Relaxed structures from a DFT study of the reaction H2O → OH* + H* (dissociative adsorption) on bare α-quartz SiO2(0001), closed by siloxane bridges

They can include metastable forms, forms that only their symmetry keeps from distorting, and reference structures, such as a clean host or a free molecule. Many lattices were held, and may come from another functional. Learned potentials proposed many of the starting structures, and made any amorphous part.

A slab (16 H, 78 O and 35 Si atoms), relaxed in r2SCAN+rVV10 with the first 56 atoms held:
129
Lattice="12.8783 0 0 -6.4392 11.153 0 0 0 25" pbc="T T F"
O 4.898 0.035 6
H 0.004 0.703 6.009
O 0.299 1.628 6
H 8.283 2.296 6.009
O 8.578 3.221 6
H 3.683 3.89 6.009
O 3.978 4.815 6
H -0.916 5.483 6.009
O -0.621 6.408 6
H 7.363 7.076 6.009
O 7.658 8.001 6
H 2.764 8.669 6.009
O 3.058 9.595 6
H -1.836 10.263 6.009
H 6.634 0.006 6.192
H 2.035 1.599 6.192
H 10.314 3.192 6.192
H 5.714 4.786 6.192
H 1.115 6.379 6.192
H -3.484 7.972 6.192
H 4.794 9.565 6.192
O 7.541 0.274 6.441
O 2.942 1.867 6.441
O -1.658 3.46 6.441
O 6.621 5.053 6.441
O 2.022 6.647 6.441
O -2.578 8.24 6.441
O 5.701 9.833 6.441
Si 4.106 0.968 7.098
Si -0.493 2.562 7.098
Si 7.786 4.155 7.098
Si 3.187 5.748 7.098
Si -1.413 7.341 7.098
Si 6.866 8.935 7.098
Si 2.267 10.528 7.098
O 9.677 0.513 7.697
O 5.077 2.107 7.697
O 0.478 3.7 7.697
O 8.757 5.293 7.697
O 4.157 6.887 7.697
O -0.442 8.48 7.697
O -5.042 10.073 7.697
O -0.869 1.538 8.291
O 7.41 3.131 8.291
O 2.81 4.724 8.291
O -1.789 6.317 8.291
O 6.49 7.911 8.291
O 1.891 9.504 8.291
O -2.709 11.097 8.291
Si 10.744 0.739 8.89
Si 6.144 2.333 8.89
Si 1.545 3.926 8.89
Si -3.054 5.519 8.89
Si 5.225 7.113 8.89
Si 0.625 8.706 8.89
Si -3.974 10.299 8.89
O -3.566 8.847 9.45
O 6.543 0.879 9.458
O 1.942 2.472 9.458
O 10.226 4.067 9.456
O 5.629 5.661 9.458
O 1.023 7.252 9.457
O 4.699 10.438 9.458
O 10.155 1.574 10.135
O 5.551 3.167 10.133
O 0.957 4.761 10.137
O -3.646 6.354 10.134
O 4.635 7.947 10.136
O 0.033 9.539 10.135
O -4.565 11.132 10.136
Si 1.859 1.48 10.72
Si 10.141 3.075 10.719
Si 5.541 4.668 10.72
Si 0.94 6.262 10.721
Si -3.655 7.857 10.714
Si 4.62 9.447 10.721
Si 0.02 11.04 10.719
O 7.705 0.238 11.69
O 0.548 1.584 11.672
O 3.104 1.835 11.69
O 8.824 3.18 11.663
O -1.496 3.43 11.692
O 4.214 4.774 11.654
O 6.77 5.015 11.706
O -0.373 6.361 11.672
O 2.181 6.628 11.692
O 7.907 7.979 11.654
O -2.41 8.209 11.686
O 3.308 9.544 11.676
O 5.861 9.815 11.691
O -1.292 11.147 11.671
Si 7.831 0.315 13.305
Si 0.505 1.432 13.298
Si 3.23 1.912 13.304
Si 8.779 3.025 13.288
Si -1.375 3.503 13.308
Si 4.176 4.623 13.276
Si 6.909 5.099 13.327
Si -0.421 6.211 13.298
Si 2.302 6.694 13.308
Si 7.867 7.807 13.279
Si -2.292 8.286 13.302
Si 3.267 9.395 13.301
Si 5.991 9.876 13.306
Si -1.333 10.992 13.296
O 8.862 1.473 13.706
O 4.26 3.073 13.703
O -0.345 4.66 13.718
O 7.96 6.254 13.668
O 3.337 7.844 13.724
O -1.258 9.441 13.711
O -5.858 11.033 13.716
O 2.83 5.272 13.849
O 6.516 8.454 13.845
O 3.762 0.499 13.862
O 6.378 0.596 13.94
O -0.843 2.087 13.859
O 1.777 2.191 13.939
O 7.426 3.666 13.851
O 10.048 3.78 13.937
O 5.439 5.387 13.929
O -1.767 6.869 13.856
O 0.85 6.969 13.943
O -3.747 8.574 13.924
O 1.92 10.054 13.862
O 4.538 10.151 13.945
H 6.055 5.488 16.337
O 7.003 5.335 16.403
H 7.082 4.411 16.662

A slab (16 H, 78 O and 35 Si atoms), relaxed in r2SCAN+rVV10 with the first 56 atoms held:
129
Lattice="12.8783 0 0 -6.4392 11.153 0 0 0 25" pbc="T T F"
O 4.898 0.035 6
H 0.004 0.703 6.009
O 0.299 1.628 6
H 8.283 2.296 6.009
O 8.578 3.221 6
H 3.683 3.89 6.009
O 3.978 4.815 6
H -0.916 5.483 6.009
O -0.621 6.408 6
H 7.363 7.076 6.009
O 7.658 8.001 6
H 2.764 8.669 6.009
O 3.058 9.595 6
H -1.836 10.263 6.009
H 6.634 0.006 6.192
H 2.035 1.599 6.192
H 10.314 3.192 6.192
H 5.714 4.786 6.192
H 1.115 6.379 6.192
H -3.484 7.972 6.192
H 4.794 9.565 6.192
O 7.541 0.274 6.441
O 2.942 1.867 6.441
O -1.658 3.46 6.441
O 6.621 5.053 6.441
O 2.022 6.647 6.441
O -2.578 8.24 6.441
O 5.701 9.833 6.441
Si 4.106 0.968 7.098
Si -0.493 2.562 7.098
Si 7.786 4.155 7.098
Si 3.187 5.748 7.098
Si -1.413 7.341 7.098
Si 6.866 8.935 7.098
Si 2.267 10.528 7.098
O 9.677 0.513 7.697
O 5.077 2.107 7.697
O 0.478 3.7 7.697
O 8.757 5.293 7.697
O 4.157 6.887 7.697
O -0.442 8.48 7.697
O -5.042 10.073 7.697
O -0.869 1.538 8.291
O 7.41 3.131 8.291
O 2.81 4.724 8.291
O -1.789 6.317 8.291
O 6.49 7.911 8.291
O 1.891 9.504 8.291
O -2.709 11.097 8.291
Si 10.744 0.739 8.89
Si 6.144 2.333 8.89
Si 1.545 3.926 8.89
Si -3.054 5.519 8.89
Si 5.225 7.113 8.89
Si 0.625 8.706 8.89
Si -3.974 10.299 8.89
O 10.249 4.067 9.437
O 0.987 7.23 9.418
O -3.544 8.837 9.402
O 6.527 0.872 9.451
O 1.925 2.466 9.461
O 5.696 5.7 9.53
O 4.685 10.44 9.466
O 10.134 1.574 10.124
O 5.568 3.183 10.132
O 0.967 4.758 10.147
O -3.645 6.348 10.136
O 4.614 7.955 10.123
O 0.018 9.524 10.134
O -4.57 11.117 10.141
Si 1.842 1.467 10.717
Si 10.12 3.079 10.697
Si 0.884 6.269 10.698
Si -3.659 7.866 10.674
Si 4.607 9.446 10.726
Si 0.005 11.029 10.708
Si 5.523 4.67 10.769
O 4.027 4.791 11.467
O 8.782 3.23 11.6
O -0.442 6.33 11.638
O 7.878 8.026 11.565
O 7.706 0.197 11.66
O 0.537 1.565 11.679
O 3.092 1.818 11.684
O -1.519 3.397 11.687
O 2.088 6.748 11.672
O -2.427 8.243 11.655
O 3.31 9.51 11.705
O 5.843 9.843 11.691
O -1.298 11.148 11.672
O 6.508 4.912 11.998
Si 3.943 4.653 13.06
Si 8.727 3.031 13.221
Si 7.841 7.771 13.178
Si 7.853 0.311 13.268
Si 0.489 1.419 13.305
Si 3.225 1.93 13.293
Si -1.419 3.489 13.302
Si -0.525 6.211 13.266
Si 2.159 6.745 13.285
Si -2.348 8.314 13.273
Si 3.256 9.371 13.328
Si 5.984 9.852 13.305
Si -1.321 11.007 13.299
O 7.999 6.22 13.488
O 8.908 1.466 13.593
O 4.208 3.173 13.614
O -0.416 4.672 13.714
Si 6.83 5.096 13.707
O 2.613 5.25 13.716
O 5.107 5.655 13.748
O -1.31 9.454 13.718
O -5.881 11.019 13.735
O -1.869 6.875 13.816
O 3.244 7.817 13.779
O 6.485 8.394 13.778
O 3.81 0.565 13.893
O 6.407 0.594 13.92
O -0.851 2.091 13.868
O 1.77 2.179 13.936
O 7.375 3.557 13.856
O 9.995 3.78 13.898
O 0.716 7.017 13.923
O -3.816 8.595 13.858
O 1.921 10.061 13.871
O 4.541 10.088 13.981
H 4.967 5.915 14.683
O 6.595 5.344 15.383
H 7.341 5.115 15.941

A slab (16 H, 78 O and 35 Si atoms), relaxed in r2SCAN+rVV10 with the first 56 atoms held:
129
Lattice="12.8783 0 0 -6.4392 11.153 0 0 0 25" pbc="T T F"
O 4.898 0.035 6
H 0.004 0.703 6.009
O 0.299 1.628 6
H 8.283 2.296 6.009
O 8.578 3.221 6
H 3.683 3.89 6.009
O 3.978 4.815 6
H -0.916 5.483 6.009
O -0.621 6.408 6
H 7.363 7.076 6.009
O 7.658 8.001 6
H 2.764 8.669 6.009
O 3.058 9.595 6
H -1.836 10.263 6.009
H 6.634 0.006 6.192
H 2.035 1.599 6.192
H 10.314 3.192 6.192
H 5.714 4.786 6.192
H 1.115 6.379 6.192
H -3.484 7.972 6.192
H 4.794 9.565 6.192
O 7.541 0.274 6.441
O 2.942 1.867 6.441
O -1.658 3.46 6.441
O 6.621 5.053 6.441
O 2.022 6.647 6.441
O -2.578 8.24 6.441
O 5.701 9.833 6.441
Si 4.106 0.968 7.098
Si -0.493 2.562 7.098
Si 7.786 4.155 7.098
Si 3.187 5.748 7.098
Si -1.413 7.341 7.098
Si 6.866 8.935 7.098
Si 2.267 10.528 7.098
O 9.677 0.513 7.697
O 5.077 2.107 7.697
O 0.478 3.7 7.697
O 8.757 5.293 7.697
O 4.157 6.887 7.697
O -0.442 8.48 7.697
O -5.042 10.073 7.697
O -0.869 1.538 8.291
O 7.41 3.131 8.291
O 2.81 4.724 8.291
O -1.789 6.317 8.291
O 6.49 7.911 8.291
O 1.891 9.504 8.291
O -2.709 11.097 8.291
Si 10.744 0.739 8.89
Si 6.144 2.333 8.89
Si 1.545 3.926 8.89
Si -3.054 5.519 8.89
Si 5.225 7.113 8.89
Si 0.625 8.706 8.89
Si -3.974 10.299 8.89
O -3.572 8.844 9.449
O 6.546 0.878 9.451
O 1.944 2.471 9.452
O 10.226 4.065 9.451
O 5.625 5.658 9.452
O 1.023 7.251 9.454
O 4.705 10.438 9.454
O 10.155 1.573 10.136
O 5.554 3.166 10.135
O 0.956 4.76 10.136
O -3.644 6.352 10.136
O 4.634 7.946 10.135
O 0.034 9.539 10.134
O -4.562 11.132 10.136
Si 1.863 1.482 10.717
Si 10.143 3.076 10.715
Si 5.541 4.668 10.717
Si 0.943 6.262 10.718
Si -3.656 7.856 10.713
Si 4.623 9.448 10.718
Si 0.023 11.041 10.716
O 7.707 0.245 11.684
O 0.548 1.587 11.665
O 3.106 1.841 11.685
O 8.829 3.185 11.662
O -1.493 3.436 11.686
O 4.228 4.776 11.665
O 6.786 5.024 11.685
O -0.37 6.365 11.669
O 2.186 6.622 11.688
O 7.912 7.967 11.664
O -2.41 8.214 11.681
O 3.31 9.555 11.666
O 5.867 9.805 11.686
O -1.291 11.15 11.664
Si 7.833 0.318 13.3
Si 0.508 1.433 13.291
Si 3.232 1.916 13.302
Si 8.781 3.025 13.285
Si -1.364 3.505 13.3
Si 4.187 4.623 13.292
Si 6.911 5.1 13.302
Si -0.409 6.215 13.294
Si 2.313 6.694 13.304
Si 7.868 7.807 13.288
Si -2.284 8.291 13.294
Si 3.269 9.401 13.292
Si 5.993 9.879 13.303
Si -1.331 11 13.29
O 8.869 1.474 13.696
O 4.266 3.07 13.704
O -0.339 4.664 13.712
O 7.953 6.253 13.693
O 3.347 7.849 13.705
O -1.254 9.446 13.702
O -5.851 11.034 13.705
O 3.759 0.498 13.85
O -0.843 2.086 13.848
O 6.38 0.604 13.93
O 1.777 2.195 13.931
O 7.439 3.682 13.85
O 10.054 3.792 13.928
O 2.838 5.275 13.85
O 5.458 5.384 13.931
O -1.76 6.873 13.851
O 0.859 6.975 13.936
O 6.522 8.46 13.85
O -3.737 8.561 13.935
O 1.92 10.054 13.85
O 4.539 10.16 13.932
H 9.801 5.133 15.542
H -2.975 6.46 16.267
O -3.141 5.526 16.419

A slab (16 H, 78 O and 35 Si atoms), relaxed in r2SCAN+rVV10 with the first 56 atoms held:
129
Lattice="12.8783 0 0 -6.4392 11.153 0 0 0 25" pbc="T T F"
O 4.898 0.035 6
H 0.004 0.703 6.009
O 0.299 1.628 6
H 8.283 2.296 6.009
O 8.578 3.221 6
H 3.683 3.89 6.009
O 3.978 4.815 6
H -0.916 5.483 6.009
O -0.621 6.408 6
H 7.363 7.076 6.009
O 7.658 8.001 6
H 2.764 8.669 6.009
O 3.058 9.595 6
H -1.836 10.263 6.009
H 6.634 0.006 6.192
H 2.035 1.599 6.192
H 10.314 3.192 6.192
H 5.714 4.786 6.192
H 1.115 6.379 6.192
H -3.484 7.972 6.192
H 4.794 9.565 6.192
O 7.541 0.274 6.441
O 2.942 1.867 6.441
O -1.658 3.46 6.441
O 6.621 5.053 6.441
O 2.022 6.647 6.441
O -2.578 8.24 6.441
O 5.701 9.833 6.441
Si 4.106 0.968 7.098
Si -0.493 2.562 7.098
Si 7.786 4.155 7.098
Si 3.187 5.748 7.098
Si -1.413 7.341 7.098
Si 6.866 8.935 7.098
Si 2.267 10.528 7.098
O 9.677 0.513 7.697
O 5.077 2.107 7.697
O 0.478 3.7 7.697
O 8.757 5.293 7.697
O 4.157 6.887 7.697
O -0.442 8.48 7.697
O -5.042 10.073 7.697
O -0.869 1.538 8.291
O 7.41 3.131 8.291
O 2.81 4.724 8.291
O -1.789 6.317 8.291
O 6.49 7.911 8.291
O 1.891 9.504 8.291
O -2.709 11.097 8.291
Si 10.744 0.739 8.89
Si 6.144 2.333 8.89
Si 1.545 3.926 8.89
Si -3.054 5.519 8.89
Si 5.225 7.113 8.89
Si 0.625 8.706 8.89
Si -3.974 10.299 8.89
O 5.626 5.657 9.449
O 4.698 10.434 9.447
O 6.547 0.88 9.455
O 1.946 2.472 9.452
O 10.223 4.065 9.455
O 1.026 7.252 9.456
O -3.569 8.846 9.451
O 10.157 1.573 10.136
O 5.548 3.165 10.132
O 0.956 4.76 10.135
O -3.646 6.354 10.134
O 4.636 7.944 10.137
O 0.035 9.54 10.134
O -4.563 11.133 10.135
Si 1.865 1.483 10.717
Si 10.143 3.075 10.719
Si 5.54 4.667 10.711
Si 0.943 6.262 10.719
Si -3.655 7.857 10.715
Si 4.62 9.448 10.714
Si 0.024 11.042 10.718
O 7.708 0.245 11.688
O 0.553 1.59 11.666
O 3.111 1.843 11.684
O 8.83 3.178 11.669
O -1.49 3.434 11.686
O 4.227 4.78 11.661
O 6.784 5.017 11.682
O -0.369 6.367 11.668
O 2.188 6.618 11.69
O 7.909 7.97 11.66
O -2.411 8.209 11.686
O 3.308 9.547 11.666
O 5.863 9.822 11.678
O -1.289 11.148 11.666
Si 7.832 0.318 13.304
Si 0.512 1.433 13.292
Si 3.236 1.914 13.3
Si 8.789 3.025 13.295
Si -1.364 3.505 13.303
Si 4.188 4.622 13.284
Si 6.921 5.098 13.295
Si -0.413 6.215 13.294
Si 2.312 6.695 13.304
Si 7.868 7.808 13.287
Si -2.29 8.287 13.303
Si 3.269 9.401 13.292
Si 5.992 9.883 13.294
Si -1.331 10.993 13.292
O 8.864 1.473 13.71
O 4.27 3.072 13.702
O -0.333 4.662 13.708
O 7.956 6.253 13.682
O 3.349 7.848 13.712
O -1.255 9.442 13.705
O -5.848 11.032 13.702
O 6.505 8.452 13.823
O 3.762 0.498 13.851
O 6.379 0.599 13.934
O -0.836 2.087 13.852
O 1.783 2.195 13.931
O 7.44 3.681 13.853
O 10.06 3.783 13.934
O 2.848 5.281 13.858
O 5.462 5.385 13.926
O -1.761 6.87 13.853
O 0.859 6.973 13.936
O -3.745 8.573 13.929
O 1.919 10.051 13.851
O 4.54 10.16 13.93
H 5.648 7.07 15.61
O 6.191 7.161 16.4
H 5.937 6.415 16.951

A slab (16 H, 78 O and 35 Si atoms), relaxed in r2SCAN+rVV10 with the first 56 atoms held:
129
Lattice="12.8783 0 0 -6.4392 11.153 0 0 0 25" pbc="T T F"
O 4.898 0.035 6
H 0.004 0.703 6.009
O 0.299 1.628 6
H 8.283 2.296 6.009
O 8.578 3.222 6
H 3.683 3.89 6.009
O 3.978 4.815 6
H -0.916 5.483 6.009
O -0.621 6.408 6
H 7.363 7.076 6.009
O 7.658 8.001 6
H 2.764 8.669 6.009
O 3.058 9.595 6
H -1.836 10.263 6.009
H 6.634 0.006 6.192
H 2.035 1.599 6.192
H 10.314 3.192 6.192
H 5.714 4.786 6.192
H 1.115 6.379 6.192
H -3.484 7.972 6.192
H 4.794 9.565 6.192
O 7.541 0.274 6.441
O 2.942 1.867 6.441
O -1.658 3.46 6.441
O 6.621 5.054 6.441
O 2.022 6.647 6.441
O -2.578 8.24 6.441
O 5.701 9.833 6.441
Si 4.106 0.968 7.098
Si -0.493 2.562 7.098
Si 7.786 4.155 7.098
Si 3.186 5.748 7.098
Si -1.413 7.342 7.098
Si 6.866 8.935 7.098
Si 2.267 10.528 7.098
O 9.677 0.514 7.697
O 5.077 2.107 7.697
O 0.478 3.7 7.697
O 8.757 5.293 7.697
O 4.157 6.887 7.697
O -0.442 8.48 7.697
O -5.042 10.073 7.697
O -0.869 1.538 8.291
O 7.41 3.131 8.291
O 2.81 4.724 8.291
O -1.789 6.317 8.291
O 6.49 7.911 8.291
O 1.891 9.504 8.291
O -2.709 11.097 8.291
Si 10.744 0.739 8.89
Si 6.144 2.333 8.89
Si 1.545 3.926 8.89
Si -3.054 5.519 8.89
Si 5.224 7.113 8.89
Si 0.625 8.706 8.89
Si -3.974 10.299 8.89
O 6.547 0.88 9.455
O 1.944 2.472 9.455
O 10.226 4.065 9.454
O 5.622 5.658 9.454
O 1.025 7.252 9.453
O -3.567 8.846 9.45
O 4.704 10.438 9.454
O 10.154 1.573 10.136
O 5.546 3.165 10.132
O 0.955 4.76 10.136
O -3.645 6.354 10.134
O 4.634 7.947 10.136
O 0.037 9.54 10.136
O -4.564 11.132 10.136
Si 1.864 1.481 10.719
Si 10.143 3.074 10.716
Si 5.536 4.666 10.716
Si 0.944 6.262 10.717
Si -3.655 7.857 10.715
Si 4.622 9.448 10.718
Si 0.025 11.042 10.718
O 7.709 0.249 11.688
O 0.55 1.586 11.669
O 3.108 1.838 11.688
O 8.834 3.183 11.67
O -1.49 3.432 11.685
O 4.223 4.774 11.665
O 6.782 5.013 11.683
O -0.37 6.365 11.665
O 2.186 6.621 11.688
O 7.909 7.977 11.658
O -2.409 8.206 11.686
O 3.308 9.553 11.668
O 5.864 9.811 11.687
O -1.288 11.148 11.667
Si 7.834 0.321 13.304
Si 0.511 1.43 13.294
Si 3.235 1.913 13.304
Si 8.786 3.029 13.293
Si -1.361 3.504 13.298
Si 4.188 4.623 13.292
Si 6.912 5.1 13.299
Si -0.411 6.215 13.29
Si 2.312 6.693 13.304
Si 7.869 7.81 13.284
Si -2.289 8.286 13.303
Si 3.268 9.401 13.293
Si 5.992 9.875 13.304
Si -1.33 10.992 13.293
O 8.868 1.478 13.708
O 4.266 3.071 13.706
O -0.336 4.663 13.71
O 7.961 6.252 13.667
O 3.342 7.85 13.709
O -1.251 9.439 13.703
O -5.854 11.031 13.71
O 6.516 8.454 13.845
O 3.762 0.495 13.853
O 6.38 0.6 13.935
O -0.838 2.088 13.854
O 1.78 2.19 13.936
O 7.441 3.684 13.853
O 10.062 3.792 13.935
O 2.84 5.276 13.854
O 5.459 5.386 13.927
O -1.764 6.863 13.851
O 0.856 6.973 13.934
O -3.742 8.571 13.928
O 1.921 10.058 13.854
O 4.539 10.158 13.936
H 9.549 5.49 15.481
O 9.096 5.736 16.296
H 9.621 5.335 16.995

A slab (16 H, 78 O and 35 Si atoms), relaxed in r2SCAN+rVV10 with the first 56 atoms held:
129
Lattice="12.8783 0 0 -6.4392 11.153 0 0 0 25" pbc="T T F"
O 4.898 0.035 6
H 0.004 0.703 6.009
O 0.299 1.628 6
H 8.283 2.296 6.009
O 8.578 3.222 6
H 3.683 3.89 6.009
O 3.978 4.815 6
H -0.916 5.483 6.009
O -0.621 6.408 6
H 7.363 7.076 6.009
O 7.658 8.001 6
H 2.764 8.669 6.009
O 3.058 9.595 6
H -1.836 10.263 6.009
H 6.634 0.006 6.192
H 2.035 1.599 6.192
H 10.314 3.192 6.192
H 5.714 4.786 6.192
H 1.115 6.379 6.192
H -3.484 7.972 6.192
H 4.794 9.565 6.192
O 7.541 0.274 6.441
O 2.942 1.867 6.441
O -1.658 3.46 6.441
O 6.621 5.054 6.441
O 2.022 6.647 6.441
O -2.578 8.24 6.441
O 5.701 9.833 6.441
Si 4.106 0.968 7.098
Si -0.493 2.562 7.098
Si 7.786 4.155 7.098
Si 3.186 5.748 7.098
Si -1.413 7.342 7.098
Si 6.866 8.935 7.098
Si 2.267 10.528 7.098
O 9.677 0.514 7.697
O 5.077 2.107 7.697
O 0.478 3.7 7.697
O 8.757 5.293 7.697
O 4.157 6.887 7.697
O -0.442 8.48 7.697
O -5.042 10.073 7.697
O -0.869 1.538 8.291
O 7.41 3.131 8.291
O 2.81 4.724 8.291
O -1.789 6.317 8.291
O 6.49 7.911 8.291
O 1.891 9.504 8.291
O -2.709 11.097 8.291
Si 10.744 0.739 8.89
Si 6.144 2.333 8.89
Si 1.545 3.926 8.89
Si -3.054 5.519 8.89
Si 5.224 7.113 8.89
Si 0.625 8.706 8.89
Si -3.974 10.299 8.89
O 6.58 0.881 9.433
O 1.929 2.46 9.434
O -3.494 8.858 9.418
O 10.215 4.066 9.455
O 5.47 5.645 9.515
O 1.052 7.267 9.482
O 4.725 10.453 9.469
O 10.155 1.573 10.137
O 0.941 4.753 10.125
O -3.636 6.374 10.128
O 4.631 7.971 10.122
O 0.044 9.549 10.135
O -4.584 11.117 10.134
O 5.585 3.166 10.151
Si 1.838 1.475 10.701
Si 10.137 3.074 10.715
Si 1 6.245 10.724
Si -3.581 7.883 10.685
Si 4.621 9.457 10.724
Si 0.04 11.056 10.703
Si 5.58 4.652 10.791
O 6.981 5.168 11.474
O 5.147 0.04 11.616
O 0.516 1.584 11.642
O 7.996 8.133 11.627
O 7.704 0.258 11.704
O 3.08 1.843 11.66
O 8.817 3.162 11.657
O -1.512 3.461 11.691
O -0.292 6.367 11.696
O 2.294 6.491 11.665
O -2.32 8.16 11.655
O 3.306 9.587 11.67
O 5.861 9.776 11.713
O 4.561 4.61 12.031
Si 7.134 5.314 13.054
Si 8.028 7.962 13.244
Si -1.343 11.008 13.236
Si 7.8 0.342 13.322
Si 0.482 1.452 13.27
Si 3.212 1.869 13.275
Si 8.738 3.077 13.281
Si -1.396 3.519 13.307
Si -0.326 6.196 13.317
Si 2.438 6.599 13.282
Si -2.15 8.299 13.262
Si 3.267 9.403 13.293
Si 6.007 9.878 13.321
O 8.217 6.378 13.544
O 5.688 5.951 13.628
O -1.106 9.457 13.605
O 7.407 3.878 13.73
O -0.342 4.644 13.734
O 3.384 7.844 13.663
O -5.869 11.06 13.706
O 3.686 0.393 13.762
O 8.755 1.552 13.769
O -0.876 2.089 13.835
O 4.305 2.887 13.781
Si 4.428 4.523 13.759
O 6.334 0.631 13.924
O 1.761 2.194 13.906
O 10.023 3.811 13.928
O 2.989 5.254 13.922
O -1.647 6.907 13.883
O 0.983 6.894 13.927
O 6.662 8.507 13.884
O -3.582 8.689 13.9
O 1.944 10.097 13.874
O 4.555 10.114 13.967
H 5.764 6.296 14.537
O 5.039 4.594 15.332
H 4.856 3.807 15.849
